Relaxed structures: P63/mmc Mg(0001) on Pm-3m AuZn(110)

10 cells of Mg(0001) on 6 of AuZn(110), with [1-100] along [1-11]; the film is strained by −0.1% and −2.1% in the plane and +0.6% along its normal. The learned potential PET-MAD placed the film on the substrate, for up to three pairs of terminations. DFT then relaxed up to 6 Å on each side of the interface, with the rest of the substrate held and the rest of the film rigid, and the same atoms of each slab alone.

The interface (Au36Mg50Zn36), relaxed in r2SCAN+rVV10:
122
Lattice="3.1399 4.4404 0 -12.5594 8.8809 0 0 0 38.4" pbc="T T F"
Zn -4.712 4.438 7.285
Zn -1.573 4.438 7.285
Zn 1.567 4.438 7.285
Zn -10.992 8.879 7.285
Zn -7.852 8.879 7.285
Zn -4.712 8.879 7.285
Au -0.004 2.216 7.374
Au -6.284 6.657 7.374
Au -3.144 6.657 7.374
Au -0.004 6.657 7.374
Au -9.423 11.097 7.374
Au -6.284 11.097 7.374
Zn -1.573 2.22 9.556
Zn 1.567 2.22 9.556
Au -3.14 4.438 9.591
Au 0 4.438 9.591
Au 3.14 4.438 9.591
Zn -7.852 6.661 9.556
Zn -4.712 6.661 9.556
Zn -1.573 6.661 9.556
Au -9.42 8.879 9.591
Au -6.28 8.879 9.591
Au -3.14 8.879 9.591
Zn -7.852 11.101 9.556
Au -3.14 2.22 11.775
Au 0 2.22 11.775
Zn -4.71 4.44 11.775
Zn -1.57 4.44 11.775
Zn 1.57 4.44 11.775
Au -9.42 6.661 11.775
Au -6.28 6.661 11.775
Au -3.14 6.661 11.775
Zn -10.989 8.881 11.775
Zn -7.85 8.881 11.775
Zn -4.71 8.881 11.775
Au -9.42 11.101 11.775
Zn -7.775 6.693 13.937
Zn -4.792 6.685 13.937
Zn -1.558 6.664 13.935
Zn -7.855 11.152 13.931
Au 0.043 0.069 14.03
Zn -1.64 2.212 13.958
Au -0.025 4.411 14.012
Au -3.164 4.462 13.956
Au -9.39 8.911 13.983
Au -6.278 8.932 13.999
Au -3.153 8.886 14.015
Zn -10.904 11.153 13.983
Au -9.344 6.677 16.04
Au -3.22 6.686 16.027
Au -0.014 2.243 16.066
Zn -1.756 4.349 16.228
Zn -4.65 4.39 16.218
Au -0.109 6.485 16.177
Zn -7.873 8.933 16.238
Au -9.252 11.29 16.206
Zn 1.585 4.434 16.251
Au -6.291 6.625 16.268
Zn -4.754 8.865 16.263
Zn -10.799 9.025 16.274
Zn -1.363 1.78 18.287
Zn 1.393 2.608 18.275
Zn -2.102 6.454 18.325
Zn -7.955 6.133 18.36
Zn -4.573 7.112 18.358
Zn -7.257 11.282 18.384
Au -3.107 3.665 18.544
Au -0.32 4.531 18.536
Au -5.77 4.723 18.598
Au -6.757 8.528 18.604
Au -12.198 8.744 18.596
Au -9.399 9.652 18.578
Mg 1.581 4.434 20.605
Mg -6.258 6.631 20.646
Mg -1.209 3.215 20.718
Mg -3.756 5.051 20.662
Mg -0.753 6.332 20.679
Mg -8.774 8.227 20.672
Mg -11.315 10.086 20.746
Mg -8.626 11.411 20.729
Mg -3.422 7.98 20.822
Mg -5.981 9.734 20.817
Mg -2.221 1.659 23.256
Mg 0.584 2.98 23.253
Mg -4.733 3.451 23.288
Mg -1.934 4.812 23.261
Mg -7.292 5.216 23.302
Mg -4.48 6.551 23.293
Mg -6.997 8.277 23.297
Mg -9.512 10.018 23.295
Mg -6.721 11.391 23.28
Mg -9.203 13.158 23.301
Mg -1.238 3.104 25.848
Mg 1.588 4.436 25.848
Mg -3.75 4.88 25.848
Mg -0.924 6.212 25.848
Mg -6.262 6.656 25.848
Mg -3.436 7.989 25.848
Mg -8.774 8.433 25.848
Mg -5.948 9.765 25.848
Mg -11.286 10.209 25.848
Mg -8.46 11.541 25.848
Mg -2.268 1.645 28.456
Mg 0.558 2.977 28.456
Mg -4.78 3.421 28.456
Mg -1.954 4.753 28.456
Mg -7.292 5.197 28.456
Mg -4.466 6.529 28.456
Mg -9.804 6.973 28.456
Mg -6.978 8.305 28.456
Mg -12.316 8.749 28.456
Mg -9.49 10.081 28.456
Mg -1.238 3.102 31.087
Mg 1.588 4.435 31.087
Mg -3.75 4.879 31.087
Mg -0.924 6.211 31.087
Mg -6.262 6.655 31.087
Mg -3.436 7.987 31.087
Mg -8.774 8.431 31.087
Mg -5.948 9.763 31.087
Mg -11.286 10.207 31.087
Mg -8.46 11.539 31.087

The strained slab of P63/mmc Mg(0001) alone (Mg50), relaxed in r2SCAN+rVV10:
50
Lattice="3.1399 4.4404 0 -12.5594 8.8809 0 0 0 24" pbc="T T F"
Mg -1.25 3.091 6.766
Mg 1.576 4.425 6.763
Mg -3.761 4.868 6.764
Mg -0.937 6.2 6.764
Mg -6.274 6.645 6.763
Mg -3.448 7.976 6.771
Mg -8.786 8.422 6.766
Mg -5.96 9.754 6.769
Mg -11.297 10.199 6.768
Mg -8.471 11.53 6.767
Mg -2.274 1.642 9.396
Mg 0.552 2.975 9.396
Mg -4.786 3.418 9.396
Mg -1.96 4.751 9.395
Mg -7.298 5.195 9.396
Mg -4.473 6.527 9.397
Mg -9.81 6.971 9.397
Mg -6.983 8.303 9.396
Mg -12.322 8.747 9.397
Mg -9.495 10.079 9.397
Mg -1.249 3.093 11.999
Mg 1.577 4.425 11.999
Mg -3.761 4.869 11.999
Mg -0.935 6.201 11.999
Mg -6.273 6.645 11.999
Mg -3.447 7.978 11.999
Mg -8.785 8.422 11.999
Mg -5.959 9.754 11.999
Mg -11.297 10.198 11.999
Mg -8.471 11.53 11.999
Mg -2.279 1.633 14.607
Mg 0.547 2.966 14.607
Mg -4.791 3.41 14.607
Mg -1.965 4.742 14.607
Mg -7.303 5.186 14.607
Mg -4.477 6.518 14.607
Mg -9.815 6.962 14.607
Mg -6.989 8.294 14.607
Mg -12.326 8.738 14.607
Mg -9.501 10.07 14.607
Mg -1.249 3.091 17.237
Mg 1.577 4.424 17.237
Mg -3.761 4.868 17.237
Mg -0.935 6.2 17.237
Mg -6.273 6.644 17.237
Mg -3.447 7.976 17.237
Mg -8.785 8.42 17.237
Mg -5.959 9.752 17.237
Mg -11.296 10.196 17.237
Mg -8.471 11.528 17.237
